Relaxed point defects in BaZn3Al2 (Cmcm)

Each is one defect in a periodic cell, named by the atoms that it adds and removes. Nearby atoms may have rearranged, and its site needn't be the most stable one. Unless it was free, the lattice is the bulk crystal's, which may come from another functional.

One Zn vacancy (Al16Ba8Zn23), relaxed in r2SCAN:
47
Lattice="0 8.3398 -5.4657 0 16.6796 0 10.789 0 0" pbc="T T T"
Al 2.166 8.422 -5.46
Al 7.6 12.505 -5.461
Al 2.19 16.667 -5.463
Al 7.602 20.851 -5.465
Al 8.563 25.001 -5.46
Al 3.168 12.441 -5.447
Zn 3.355 6.519 -4.099
Zn 7.365 6.491 -4.099
Zn 10.774 8.994 -4.099
Ba 5.31 9.749 -4.099
Zn 8.838 10.664 -4.099
Zn 5.386 13.21 -4.099
Ba 10.781 13.908 -4.099
Zn 3.363 14.795 -4.099
Zn 7.412 14.825 -4.099
Zn 0.011 17.399 -4.099
Ba 5.435 18.045 -4.099
Zn 2.066 18.982 -4.099
Zn 8.812 19.013 -4.099
Zn 5.393 21.557 -4.099
Ba 10.776 22.167 -4.099
Al 3.168 12.441 -2.751
Al 3.219 4.188 -2.729
Al 7.602 4.172 -2.734
Al 8.563 8.322 -2.739
Al 2.166 8.422 -2.738
Al 7.6 12.505 -2.737
Al 2.19 16.667 -2.735
Al 8.6 16.687 -2.729
Zn 5.397 3.476 -1.371
Zn 2.04 6.037 -1.378
Zn 8.778 6.02 -1.354
Ba 5.386 6.967 -1.355
Zn 10.786 7.621 -1.395
Zn 7.405 10.195 -1.388
Ba 0.034 11.118 -1.419
Zn 5.397 11.816 -1.362
Zn 2.04 14.377 -1.355
Zn 8.778 14.359 -1.378
Ba 5.386 15.307 -1.378
Zn 3.362 18.552 -1.426
Ba 0.034 2.778 -1.313
Zn 3.362 10.213 -1.307
Zn 10.786 15.96 -1.338
Zn 7.405 18.535 -1.345
Al 8.6 8.348 -0.004
Al 3.219 12.528 -0.004
